Relaxed structures from a DFT study of interstitial Ni at the C core of the basal 90° Shockley partial in SiC (P63mc)

They can include metastable forms and reference structures, such as a clean host or a free molecule. Learned potentials proposed many of the starting structures, and made any amorphous part.

The defect in the dipole's cell (C448NiSi448, charge -1, net moment 1 μB), relaxed in r2SCAN:
897
Lattice="19.5527 -20.1928 -1.5565 17.7566 20.1928 1.5522 0 0 12.3107" pbc="T T T"
C 8.887 -5.513 -0.058
C 17.579 -17.965 -0.016
Si 19.371 -17.341 -0.01
C 19.457 -15.448 -0.012
Si 15.942 -14.796 -0.011
Si 21.246 -14.823 -0.013
C 15.973 -12.906 -0.011
C 21.287 -12.919 -0.013
Si 14.208 -12.277 -0.011
Si 19.515 -12.288 -0.012
Si 24.857 -12.307 -0.019
C 14.206 -10.404 -0.012
C 19.522 -10.395 -0.011
C 24.867 -10.394 -0.014
Si 12.43 -9.792 -0.012
Si 17.744 -9.766 -0.011
Si 23.085 -9.754 -0.012
Si 28.434 -9.757 -0.015
C 12.412 -7.919 -0.017
C 17.721 -7.873 -0.01
C 23.076 -7.842 -0.01
C 28.442 -7.827 -0.009
Si 8.884 -7.358 -0.031
Si 14.171 -7.284 -0.01
Si 19.49 -7.241 -0.009
Si 24.858 -7.196 -0.009
Si 30.235 -7.203 -0.017
C 14.13 -5.409 -0.006
C 19.437 -5.35 -0.008
C 24.829 -5.284 -0.003
C 30.261 -5.287 -0.021
Si 10.639 -4.878 -0.019
Si 5.413 -4.818 -0.016
Si 15.872 -4.748 -0.006
Si 21.201 -4.706 -0.009
Si 32.081 -4.688 -0.012
Si 26.619 -4.617 0.031
C 10.654 -3.042 -0.015
C 5.496 -2.926 -0.007
C 15.773 -2.857 0.001
C 21.086 -2.811 -0.011
C 32.163 -2.783 -0.017
Si 13.983 -2.254 -0.001
Si 3.793 -2.246 0.012
Si 19.266 -2.198 -0.006
Si 24.642 -2.115 0.012
Si 30.375 -2.107 -0.029
Ni 8.052 -0.383 0.014
C 13.767 -0.364 0.02
C 19.056 -0.313 -0.003
C 36.01 -0.305 -0.007
Si 11.955 0.235 0.046
Si 5.862 0.292 0.049
C 26.564 -2.683 0.091
C 4.038 -0.349 0.062
Si 27.17 0.536 0.371
C 8.098 -3.06 1.4
Si 25.079 0.533 1.403
C 20.23 -17.979 1.53
Si 22.037 -17.362 1.533
C 22.122 -15.463 1.527
C 16.808 -15.432 1.526
Si 18.587 -14.81 1.526
Si 23.923 -14.844 1.522
C 13.328 -12.885 1.528
C 18.626 -12.912 1.526
C 23.957 -12.932 1.522
Si 16.86 -12.283 1.526
Si 22.181 -12.293 1.525
C 11.55 -10.414 1.528
C 16.861 -10.399 1.527
C 22.192 -10.391 1.527
C 27.541 -10.403 1.523
Si 9.774 -9.811 1.526
Si 15.085 -9.778 1.528
Si 20.409 -9.761 1.528
Si 25.761 -9.751 1.525
C 9.765 -7.949 1.516
C 15.064 -7.895 1.527
C 20.391 -7.86 1.529
C 25.762 -7.828 1.529
Si 11.528 -7.326 1.527
Si 16.824 -7.257 1.529
Si 22.167 -7.224 1.529
Si 27.549 -7.185 1.534
C 6.258 -5.466 1.521
C 11.506 -5.466 1.529
C 16.772 -5.371 1.532
C 22.119 -5.329 1.531
C 27.557 -5.265 1.546
Si 8.037 -4.891 1.474
Si 13.237 -4.785 1.529
Si 18.526 -4.726 1.531
Si 23.892 -4.675 1.533
Si 29.385 -4.654 1.532
C 2.889 -2.872 1.542
C 13.16 -2.893 1.539
C 18.412 -2.833 1.533
C 23.776 -2.78 1.535
C 29.454 -2.758 1.533
Si 6.408 -2.379 1.539
Si 11.379 -2.313 1.524
Si 16.608 -2.216 1.539
Si 21.938 -2.175 1.532
Si 33.117 -2.173 1.526
C 1.343 -0.318 1.548
C 21.692 -0.293 1.53
C 33.36 -0.282 1.5
Si 9.386 0.27 1.491
Si 19.893 0.328 1.539
Si 35.16 0.337 1.522
Si 29.927 0.395 1.524
C 8.974 2.15 1.493
C 3.352 2.195 1.549
C 14.377 2.179 1.548
C 19.725 2.22 1.541
Si 5.176 2.807 1.541
Si 10.759 2.784 1.531
Si 16.15 2.821 1.543
Si 21.468 2.864 1.539
Si 31.859 2.893 1.543
C 5.252 4.705 1.537
C 10.694 4.679 1.532
C 16.067 4.713 1.542
C 21.396 4.748 1.545
C 31.923 4.779 1.543
Si 7.061 5.31 1.512
Si 12.473 5.325 1.538
Si 17.837 5.354 1.542
Si 28.428 5.455 1.548
C 7.082 7.234 1.527
C 12.448 7.234 1.541
C 17.799 7.25 1.543
C 23.119 7.279 1.548
C 28.427 7.319 1.544
Si 10.657 7.858 1.538
Si 16.014 7.87 1.543
Si 21.342 7.884 1.545
Si 26.652 7.912 1.549
C 10.659 9.777 1.542
C 16.007 9.765 1.544
C 21.328 9.76 1.544
C 26.645 9.771 1.541
Si 14.23 10.404 1.544
Si 19.558 10.394 1.544
Si 24.868 10.378 1.542
C 24.866 12.243 1.537
C 14.252 12.31 1.547
C 19.571 12.285 1.545
Si 16.041 12.93 1.547
Si 21.348 12.896 1.543
C 16.096 14.823 1.549
C 21.39 14.778 1.545
Si 17.892 15.448 1.55
Si 27.661 -2.092 1.607
C 11.138 -0.416 1.58
C 16.388 -0.331 1.554
Si 3.149 0.306 1.569
Si 14.561 0.284 1.573
C 30.084 2.287 1.558
C 24.911 2.385 1.551
Si 26.663 2.989 1.602
C 26.666 4.844 1.574
Si 23.147 5.401 1.551
C 18.004 17.344 1.555
Si 16.256 17.994 1.552
C 28.156 -0.239 1.737
C 6.819 -0.55 1.786
C 8.318 -0.56 2.691
C 8.883 -5.495 3.038
Si 8.818 -2.386 2.951
Si 24.683 -2.119 3.044
C 24.41 -0.237 3
C 30.82 -0.249 3.014
Si 22.554 0.359 3.048
Si 7.939 2.754 3.01
C 7.952 4.664 3.041
C 17.574 -17.965 3.064
Si 19.366 -17.341 3.066
C 19.454 -15.447 3.066
Si 15.952 -14.784 3.066
Si 21.243 -14.822 3.065
C 15.979 -12.898 3.067
C 21.285 -12.918 3.064
Si 14.211 -12.279 3.069
Si 19.514 -12.288 3.066
Si 24.856 -12.305 3.059
C 14.208 -10.406 3.067
C 19.521 -10.395 3.067
C 24.867 -10.393 3.064
Si 12.433 -9.797 3.066
Si 17.743 -9.767 3.067
Si 23.085 -9.753 3.066
Si 28.434 -9.755 3.064
C 12.418 -7.929 3.061
C 17.72 -7.874 3.068
C 23.076 -7.842 3.068
C 28.442 -7.826 3.074
Si 8.885 -7.349 3.054
Si 14.172 -7.284 3.064
Si 19.489 -7.241 3.068
Si 24.859 -7.197 3.068
Si 30.235 -7.203 3.075
C 14.132 -5.407 3.064
C 19.435 -5.352 3.07
C 24.832 -5.287 3.069
C 30.263 -5.287 3.084
Si 5.412 -4.823 3.069
Si 10.62 -4.84 3.056
Si 15.872 -4.747 3.07
Si 21.199 -4.707 3.069
Si 32.088 -4.696 3.074
Si 26.622 -4.619 3.075
C 5.499 -2.946 3.078
C 10.585 -2.95 3.067
C 15.769 -2.854 3.076
C 21.08 -2.815 3.07
C 32.182 -2.802 3.078
C 26.572 -2.687 3.078
Si 3.793 -2.249 3.079
Si 13.976 -2.25 3.083
Si 19.262 -2.199 3.072
Si 30.413 -2.111 3.069
C 13.699 -0.367 3.134
C 3.987 -0.35 3.098
C 19.045 -0.315 3.07
C 35.998 -0.302 3.072
Si 0.501 0.323 3.09
Si 5.784 0.253 3.133
Si 17.244 0.311 3.081
Si 32.564 0.361 3.051
C 6.07 2.144 3.065
C 11.664 2.123 3.093
C 17.069 2.204 3.079
C 22.355 2.246 3.08
C 32.711 2.255 3.075
C 27.527 2.375 3.148
Si 13.453 2.785 3.091
Si 18.824 2.842 3.077
Si 24.071 2.928 3.101
Si 34.488 2.871 3.075
Si 29.278 2.997 3.092
C 13.378 4.685 3.08
C 18.741 4.729 3.08
C 24.031 4.798 3.101
C 29.302 4.849 3.083
Si 9.759 5.287 3.068
Si 15.157 5.336 3.082
Si 20.5 5.372 3.082
Si 25.784 5.442 3.108
Si 31.073 5.434 3.082
C 9.761 7.216 3.077
C 15.124 7.24 3.082
C 20.463 7.26 3.083
C 25.77 7.307 3.092
Si 7.979 7.868 3.071
Si 13.335 7.864 3.082
Si 18.684 7.877 3.082
Si 23.995 7.9 3.087
Si 29.312 7.916 3.083
C 13.333 9.771 3.084
C 18.672 9.764 3.082
C 23.983 9.765 3.082
Si 11.554 10.422 3.081
Si 16.899 10.399 3.083
Si 22.211 10.387 3.082
C 11.569 12.346 3.085
C 16.919 12.297 3.085
C 22.216 12.265 3.082
Si 18.7 12.917 3.085
Si 23.991 12.863 3.076
Si 13.367 12.953 3.084
C 18.754 14.806 3.087
C 13.412 14.852 3.085
Si 20.54 15.426 3.086
Si 15.222 15.467 3.087
C 15.327 17.365 3.088
Si 18.912 17.979 3.094
Si 11.827 0.221 3.183
Si 27.877 0.563 3.443
Si 8.305 0.214 4.401
C 8.056 -3.019 4.53
Si 29.97 0.539 4.472
C 8.783 2.086 4.532
C 20.229 -17.978 4.604
Si 22.037 -17.357 4.608
C 22.119 -15.461 4.602
C 16.806 -15.435 4.605
Si 18.587 -14.81 4.606
Si 23.918 -14.847 4.596
C 13.325 -12.892 4.607
C 18.626 -12.912 4.605
C 23.955 -12.932 4.597
Si 16.86 -12.282 4.606
Si 22.181 -12.293 4.602
C 11.552 -10.415 4.605
C 16.861 -10.398 4.607
C 22.192 -10.391 4.604
C 27.54 -10.401 4.6
Si 9.775 -9.813 4.603
Si 15.085 -9.776 4.605
Si 20.41 -9.76 4.605
Si 25.761 -9.748 4.603
C 9.768 -7.953 4.592
C 15.062 -7.892 4.605
C 20.393 -7.859 4.607
C 25.761 -7.825 4.608
Si 11.529 -7.327 4.594
Si 16.824 -7.256 4.606
Si 22.17 -7.221 4.607
Si 27.544 -7.176 4.613
C 6.257 -5.471 4.602
C 11.51 -5.464 4.588
C 16.772 -5.371 4.608
C 22.126 -5.324 4.608
C 27.535 -5.241 4.625
Si 8.021 -4.876 4.573
Si 13.248 -4.799 4.606
Si 18.525 -4.726 4.609
Si 23.903 -4.668 4.606
Si 29.339 -4.603 4.609
C 2.889 -2.867 4.617
C 13.185 -2.919 4.615
C 18.412 -2.834 4.611
C 23.81 -2.765 4.598
C 29.337 -2.63 4.605
Si 11.416 -2.369 4.632
Si 6.373 -2.303 4.619
Si 16.61 -2.218 4.615
Si 21.95 -2.173 4.601
Si 33.128 -2.174 4.608
C 1.356 -0.318 4.633
C 16.406 -0.331 4.62
C 21.694 -0.293 4.578
C 33.36 -0.283 4.605
Si 14.594 0.287 4.636
Si 19.893 0.327 4.599
Si 35.159 0.338 4.616
Si 25.119 0.386 4.599
C 3.364 2.19 4.63
C 14.399 2.181 4.621
C 19.72 2.219 4.615
C 24.958 2.284 4.632
C 30.142 2.389 4.621
Si 10.677 2.687 4.606
Si 5.197 2.791 4.629
Si 16.162 2.825 4.619
Si 21.462 2.864 4.616
Si 31.893 2.935 4.617
C 10.654 4.624 4.613
C 5.255 4.696 4.616
C 16.073 4.715 4.619
C 21.394 4.749 4.621
C 26.664 4.831 4.649
C 31.942 4.807 4.619
Si 7.059 5.31 4.593
Si 12.451 5.298 4.617
Si 17.841 5.356 4.619
Si 23.141 5.414 4.627
Si 28.428 5.445 4.632
C 7.081 7.235 4.608
C 12.437 7.219 4.618
C 17.801 7.251 4.621
C 23.115 7.287 4.625
C 28.427 7.312 4.624
Si 10.654 7.86 4.615
Si 16.015 7.871 4.62
Si 21.34 7.888 4.622
Si 26.653 7.911 4.628
C 10.659 9.778 4.619
C 16.008 9.766 4.621
C 21.327 9.764 4.621
C 26.645 9.769 4.619
Si 14.23 10.407 4.621
Si 19.557 10.395 4.622
Si 24.869 10.38 4.619
C 24.868 12.248 4.615
C 14.251 12.313 4.623
C 19.571 12.284 4.623
Si 16.041 12.931 4.623
Si 21.347 12.895 4.621
C 16.095 14.825 4.625
C 21.389 14.775 4.623
Si 17.892 15.451 4.626
C 18.002 17.348 4.631
Si 16.252 17.995 4.628
Si 27.38 -2.064 4.673
C 6.552 -0.4 4.707
Si 3.175 0.299 4.655
Si 26.669 2.971 4.675
C 11.024 -0.536 4.83
C 26.893 -0.233 4.798
C 9.494 -0.556 5.545
Si 8.972 -2.391 6.005
C 17.578 -17.966 6.14
Si 19.37 -17.342 6.145
C 19.456 -15.448 6.144
Si 15.942 -14.797 6.144
Si 21.245 -14.823 6.142
C 15.973 -12.906 6.144
C 21.287 -12.919 6.142
Si 14.209 -12.277 6.144
Si 19.515 -12.288 6.143
Si 24.854 -12.303 6.136
C 14.207 -10.404 6.143
C 19.522 -10.395 6.144
C 24.866 -10.391 6.141
Si 12.431 -9.794 6.143
Si 17.744 -9.766 6.144
Si 23.084 -9.752 6.143
Si 28.434 -9.756 6.141
C 12.414 -7.921 6.14
C 17.721 -7.873 6.145
C 23.076 -7.841 6.146
C 28.442 -7.827 6.147
Si 8.884 -7.356 6.128
Si 14.172 -7.284 6.145
Si 19.49 -7.241 6.146
Si 24.858 -7.196 6.147
Si 30.235 -7.203 6.139
C 8.89 -5.508 6.107
C 14.132 -5.408 6.148
C 19.437 -5.351 6.146
C 30.261 -5.286 6.134
Si 10.645 -4.89 6.142
Si 5.407 -4.818 6.138
Si 15.875 -4.749 6.149
Si 21.202 -4.706 6.146
Si 32.082 -4.688 6.144
C 5.481 -2.936 6.138
C 21.087 -2.811 6.143
C 32.163 -2.783 6.138
Si 19.267 -2.198 6.147
Si 30.375 -2.107 6.126
C 19.06 -0.313 6.149
C 24.233 -0.261 6.103
C 36.01 -0.305 6.147
C 30.642 -0.217 6.079
Si 22.489 0.35 6.128
Si 32.498 0.371 6.124
C 11.69 2.123 6.142
Si 7.943 2.736 6.104
C 7.953 4.66 6.131
Si 9.758 5.29 6.147
Si 7.979 7.872 6.148
C 24.829 -5.284 6.152
Si 26.619 -4.616 6.186
C 10.656 -3.06 6.152
C 15.777 -2.858 6.155
C 26.564 -2.683 6.246
Si 13.99 -2.255 6.159
Si 3.783 -2.24 6.165
Si 24.642 -2.115 6.167
C 13.787 -0.366 6.179
C 4.021 -0.345 6.221
Si 11.99 0.227 6.223
Si 0.497 0.323 6.162
Si 17.247 0.311 6.16
C 6.087 2.148 6.182
C 17.07 2.204 6.16
C 22.345 2.245 6.151
C 32.698 2.256 6.154
C 27.515 2.352 6.227
Si 13.466 2.795 6.152
Si 18.826 2.84 6.157
Si 24.065 2.932 6.154
Si 29.27 2.945 6.175
Si 34.482 2.866 6.156
C 13.384 4.69 6.155
C 18.742 4.728 6.159
C 24.028 4.8 6.159
C 29.295 4.818 6.169
Si 15.161 5.339 6.156
Si 20.501 5.371 6.16
Si 25.783 5.44 6.181
Si 31.066 5.422 6.16
C 9.76 7.219 6.153
C 15.126 7.241 6.158
C 20.464 7.26 6.161
C 25.77 7.305 6.168
Si 13.336 7.862 6.156
Si 18.684 7.877 6.16
Si 23.994 7.9 6.164
Si 29.313 7.917 6.161
C 13.335 9.768 6.158
C 18.672 9.764 6.16
C 23.984 9.765 6.159
Si 11.556 10.418 6.159
Si 16.899 10.399 6.16
Si 22.212 10.387 6.16
C 11.575 12.335 6.163
C 16.918 12.297 6.162
C 22.217 12.265 6.159
Si 18.7 12.918 6.162
Si 23.992 12.86 6.156
Si 13.369 12.95 6.164
C 13.417 14.849 6.167
C 18.753 14.807 6.164
Si 20.54 15.429 6.163
Si 15.225 15.466 6.166
C 15.333 17.364 6.168
Si 18.912 17.98 6.171
Si 5.879 0.25 6.274
Si 27.17 0.536 6.526
Si 9.414 0.218 7.328
Si 8.033 -4.867 7.629
C 8.08 -3.016 7.555
Si 25.079 0.533 7.559
C 8.976 2.118 7.567
C 20.228 -17.979 7.687
Si 22.035 -17.361 7.687
C 22.121 -15.463 7.683
C 16.808 -15.433 7.682
Si 18.587 -14.81 7.681
Si 23.922 -14.842 7.675
C 13.328 -12.885 7.684
C 18.626 -12.913 7.682
C 23.956 -12.931 7.677
Si 16.86 -12.283 7.682
Si 22.181 -12.292 7.681
C 11.551 -10.415 7.683
C 16.862 -10.399 7.682
C 22.192 -10.39 7.682
C 27.541 -10.403 7.679
Si 9.774 -9.813 7.681
Si 15.086 -9.779 7.683
Si 20.409 -9.761 7.683
Si 25.761 -9.751 7.681
C 9.767 -7.952 7.67
C 15.065 -7.896 7.682
C 20.391 -7.86 7.685
C 25.762 -7.828 7.685
Si 11.53 -7.328 7.684
Si 16.825 -7.258 7.684
Si 22.167 -7.224 7.685
Si 27.549 -7.185 7.69
C 6.259 -5.461 7.674
C 11.51 -5.47 7.688
C 16.775 -5.373 7.686
C 22.119 -5.329 7.686
C 27.557 -5.265 7.702
Si 13.241 -4.79 7.687
Si 18.528 -4.727 7.686
Si 23.892 -4.675 7.689
Si 29.385 -4.655 7.688
C 2.88 -2.874 7.695
C 13.171 -2.899 7.697
C 18.417 -2.834 7.687
C 23.776 -2.78 7.691
C 29.454 -2.758 7.688
Si 6.369 -2.368 7.676
Si 11.395 -2.317 7.689
Si 16.615 -2.217 7.694
Si 21.939 -2.175 7.687
Si 33.118 -2.173 7.682
C 11.157 -0.422 7.749
C 1.333 -0.318 7.706
C 16.404 -0.331 7.705
C 21.693 -0.293 7.685
C 33.36 -0.282 7.655
Si 3.136 0.305 7.721
Si 14.589 0.285 7.728
Si 19.893 0.327 7.694
Si 35.161 0.336 7.677
Si 29.927 0.395 7.679
C 3.348 2.196 7.705
C 14.388 2.18 7.701
C 19.725 2.22 7.696
C 30.084 2.287 7.713
C 24.911 2.385 7.706
Si 5.176 2.805 7.694
Si 10.757 2.768 7.672
Si 16.155 2.823 7.698
Si 21.468 2.863 7.695
Si 31.859 2.893 7.698
C 5.247 4.707 7.691
C 10.692 4.672 7.685
C 16.07 4.714 7.697
C 21.397 4.747 7.7
C 26.666 4.844 7.729
C 31.923 4.778 7.698
Si 7.052 5.324 7.666
Si 12.472 5.322 7.693
Si 17.839 5.355 7.697
Si 23.147 5.401 7.707
Si 28.428 5.455 7.704
C 7.078 7.243 7.683
C 12.447 7.233 7.696
C 17.799 7.25 7.698
C 23.119 7.279 7.703
C 28.427 7.319 7.699
Si 10.657 7.86 7.693
Si 16.014 7.871 7.698
Si 21.342 7.885 7.7
Si 26.652 7.911 7.705
C 10.659 9.778 7.697
C 16.007 9.765 7.699
C 21.329 9.762 7.699
C 26.644 9.77 7.696
Si 14.23 10.404 7.699
Si 19.558 10.394 7.699
Si 24.869 10.379 7.698
C 24.867 12.245 7.693
C 14.251 12.31 7.702
C 19.571 12.284 7.7
Si 16.04 12.93 7.702
Si 21.347 12.896 7.699
C 16.095 14.823 7.704
C 21.387 14.776 7.699
Si 17.891 15.449 7.704
C 18.002 17.345 7.708
Si 16.255 17.994 7.705
Si 27.662 -2.092 7.763
Si 26.663 2.989 7.757
C 6.69 -0.518 7.855
C 28.156 -0.24 7.892
C 8.18 -0.495 8.491
Si 8.816 -2.298 9.129
Si 7.946 2.757 9.119
C 17.574 -17.965 9.22
Si 19.366 -17.341 9.222
C 19.454 -15.447 9.222
Si 15.952 -14.784 9.221
Si 21.243 -14.821 9.221
C 15.979 -12.898 9.222
C 21.286 -12.918 9.219
Si 14.211 -12.279 9.224
Si 19.514 -12.288 9.221
Si 24.858 -12.309 9.214
C 14.208 -10.406 9.223
C 19.521 -10.395 9.222
C 24.868 -10.395 9.219
Si 12.433 -9.797 9.222
Si 17.743 -9.767 9.222
Si 23.086 -9.754 9.221
Si 28.434 -9.756 9.22
C 12.419 -7.93 9.218
C 17.72 -7.874 9.224
C 23.077 -7.843 9.223
C 28.442 -7.827 9.229
Si 8.884 -7.349 9.203
Si 14.174 -7.287 9.219
Si 19.489 -7.242 9.224
Si 24.859 -7.197 9.224
Si 30.235 -7.203 9.231
C 8.88 -5.498 9.179
C 14.136 -5.412 9.219
C 19.435 -5.352 9.226
C 24.832 -5.287 9.224
C 30.263 -5.287 9.239
Si 5.405 -4.828 9.219
Si 10.613 -4.831 9.207
Si 15.876 -4.748 9.225
Si 21.199 -4.708 9.225
Si 32.088 -4.696 9.23
Si 26.622 -4.619 9.231
C 5.481 -2.953 9.219
C 10.578 -2.947 9.211
C 15.78 -2.856 9.229
C 21.081 -2.816 9.225
C 32.182 -2.802 9.233
C 26.572 -2.687 9.234
Si 3.78 -2.252 9.232
Si 13.99 -2.252 9.237
Si 19.264 -2.2 9.229
Si 24.683 -2.119 9.199
Si 30.413 -2.111 9.225
C 19.047 -0.316 9.227
C 35.996 -0.303 9.23
C 24.41 -0.237 9.156
C 30.82 -0.249 9.169
Si 0.497 0.323 9.247
Si 17.247 0.31 9.239
Si 22.554 0.359 9.204
Si 32.564 0.361 9.206
C 6.07 2.139 9.217
C 11.675 2.124 9.232
C 17.07 2.204 9.236
C 22.354 2.245 9.236
C 32.711 2.254 9.231
Si 13.457 2.788 9.241
Si 18.824 2.842 9.233
Si 34.488 2.87 9.231
Si 29.278 2.997 9.248
C 7.954 4.667 9.179
C 13.381 4.688 9.234
C 18.742 4.729 9.236
C 29.302 4.849 9.238
Si 9.762 5.288 9.22
Si 15.159 5.338 9.236
Si 20.501 5.372 9.238
Si 31.073 5.434 9.237
C 9.762 7.217 9.23
C 15.125 7.241 9.237
C 20.463 7.26 9.238
C 25.77 7.307 9.248
Si 7.98 7.868 9.227
Si 13.335 7.864 9.237
Si 18.684 7.877 9.237
Si 23.994 7.9 9.242
Si 29.313 7.915 9.239
C 13.333 9.771 9.238
C 18.672 9.763 9.237
C 23.983 9.765 9.236
Si 11.554 10.423 9.237
Si 16.899 10.399 9.238
Si 22.212 10.388 9.237
C 11.569 12.346 9.24
C 16.918 12.296 9.24
C 22.217 12.267 9.237
Si 18.699 12.917 9.24
Si 23.993 12.866 9.232
Si 13.367 12.953 9.239
C 18.751 14.805 9.242
C 13.412 14.852 9.24
Si 20.536 15.425 9.24
Si 15.222 15.467 9.242
C 15.328 17.365 9.243
Si 18.906 17.979 9.248
C 3.963 -0.352 9.26
C 13.737 -0.366 9.275
Si 5.754 0.243 9.27
Si 11.883 0.218 9.314
C 27.527 2.375 9.303
Si 24.071 2.927 9.256
C 24.031 4.798 9.256
Si 25.784 5.441 9.263
Si 27.877 0.563 9.599
Si 8.382 0.265 10.215
C 8.018 -3.068 10.642
Si 29.97 0.539 10.627
C 8.813 2.111 10.633
C 9.767 -7.952 10.743
Si 11.527 -7.322 10.748
C 11.508 -5.458 10.741
Si 8.007 -4.896 10.709
C 21.693 -0.293 10.735
Si 10.688 2.696 10.739
Si 7.068 5.297 10.748
C 20.23 -17.978 10.76
Si 22.039 -17.355 10.763
C 22.121 -15.461 10.757
C 16.806 -15.435 10.761
Si 18.587 -14.809 10.761
Si 23.921 -14.849 10.751
C 13.325 -12.892 10.763
C 18.626 -12.912 10.761
C 23.957 -12.935 10.753
Si 16.86 -12.282 10.762
Si 22.182 -12.294 10.758
C 11.551 -10.415 10.76
C 16.861 -10.398 10.762
C 22.192 -10.392 10.76
C 27.54 -10.404 10.756
Si 9.775 -9.813 10.756
Si 15.085 -9.776 10.761
Si 20.41 -9.761 10.761
Si 25.762 -9.75 10.758
C 15.063 -7.893 10.761
C 20.393 -7.859 10.762
C 25.761 -7.826 10.763
Si 16.824 -7.257 10.763
Si 22.17 -7.222 10.762
Si 27.544 -7.176 10.768
C 6.244 -5.484 10.754
C 16.772 -5.372 10.765
C 22.126 -5.324 10.763
C 27.535 -5.241 10.781
Si 13.252 -4.803 10.758
Si 18.526 -4.726 10.765
Si 23.903 -4.668 10.762
Si 29.339 -4.603 10.764
C 2.89 -2.869 10.777
C 13.201 -2.933 10.763
C 18.413 -2.834 10.768
C 23.81 -2.765 10.754
C 29.337 -2.63 10.76
Si 11.436 -2.368 10.766
Si 6.365 -2.328 10.753
Si 16.611 -2.218 10.772
Si 21.95 -2.173 10.758
Si 33.128 -2.174 10.764
Si 27.38 -2.064 10.829
C 6.586 -0.426 10.795
C 1.353 -0.319 10.794
C 16.407 -0.332 10.779
C 33.359 -0.283 10.762
Si 3.165 0.301 10.807
Si 14.595 0.287 10.792
Si 19.891 0.327 10.756
Si 35.158 0.338 10.773
Si 25.119 0.386 10.755
C 3.363 2.19 10.784
C 14.396 2.182 10.777
C 19.72 2.219 10.771
C 24.958 2.284 10.788
C 30.142 2.389 10.776
Si 5.195 2.798 10.774
Si 16.159 2.824 10.776
Si 21.462 2.863 10.772
Si 31.893 2.935 10.773
Si 26.669 2.971 10.831
C 10.661 4.631 10.762
C 5.258 4.698 10.767
C 16.073 4.715 10.774
C 21.393 4.749 10.776
C 26.664 4.831 10.805
C 31.942 4.807 10.774
Si 12.454 5.302 10.771
Si 17.84 5.356 10.775
Si 23.141 5.414 10.783
Si 28.428 5.445 10.787
C 7.084 7.227 10.763
C 12.44 7.222 10.773
C 17.801 7.251 10.776
C 23.115 7.287 10.78
C 28.427 7.312 10.78
Si 10.655 7.859 10.77
Si 16.015 7.871 10.775
Si 21.34 7.887 10.777
Si 26.653 7.91 10.783
C 10.659 9.778 10.774
C 16.008 9.766 10.776
C 21.327 9.763 10.775
C 26.644 9.769 10.774
Si 14.23 10.407 10.776
Si 19.557 10.394 10.777
Si 24.869 10.379 10.774
C 24.867 12.246 10.77
C 14.251 12.313 10.778
C 19.569 12.283 10.777
Si 16.04 12.931 10.779
Si 21.345 12.893 10.776
C 16.095 14.824 10.781
C 21.383 14.772 10.777
Si 17.891 15.45 10.782
C 18.001 17.348 10.788
Si 16.252 17.995 10.785
C 11.106 -0.533 10.898
C 26.893 -0.233 10.954
C 9.588 -0.758 11.075
Si 8.963 -2.392 12.076
C 30.641 -0.216 12.234
C 24.233 -0.261 12.259
Si 0.496 0.324 12.321
Si 17.24 0.31 12.32
Si 22.489 0.35 12.284
Si 32.497 0.371 12.28
C 11.672 2.133 12.299
C 6.083 2.159 12.329
C 17.067 2.203 12.317
C 22.345 2.245 12.307
C 32.698 2.256 12.31
Si 7.962 2.687 12.253
Si 13.457 2.795 12.307
Si 18.824 2.84 12.313
Si 24.066 2.932 12.31
Si 29.27 2.945 12.331
Si 34.482 2.866 12.312
C 7.963 4.635 12.285
C 13.383 4.691 12.31
C 18.741 4.728 12.314
C 24.028 4.8 12.315
C 29.295 4.818 12.324
Si 9.761 5.287 12.299
Si 15.16 5.338 12.311
Si 20.501 5.371 12.316
Si 25.784 5.439 12.337
Si 31.066 5.422 12.315
C 9.762 7.216 12.307
C 15.126 7.241 12.313
C 20.463 7.259 12.317
C 25.77 7.306 12.324
Si 7.981 7.868 12.303
Si 13.337 7.864 12.311
Si 18.684 7.877 12.316
Si 23.994 7.899 12.319
Si 29.313 7.917 12.316
C 13.335 9.769 12.313
C 18.672 9.763 12.316
C 23.983 9.764 12.314
Si 11.556 10.418 12.314
Si 16.899 10.399 12.316
Si 22.209 10.384 12.315
C 11.575 12.335 12.318
C 16.918 12.297 12.318
C 22.212 12.26 12.314
Si 13.369 12.95 12.319
Si 18.7 12.917 12.317
Si 23.986 12.853 12.31
C 13.417 14.848 12.323
C 18.753 14.807 12.32
Si 20.54 15.426 12.319
Si 15.225 15.466 12.321
C 15.334 17.363 12.324
Si 18.912 17.978 12.33
C 27.515 2.352 12.382
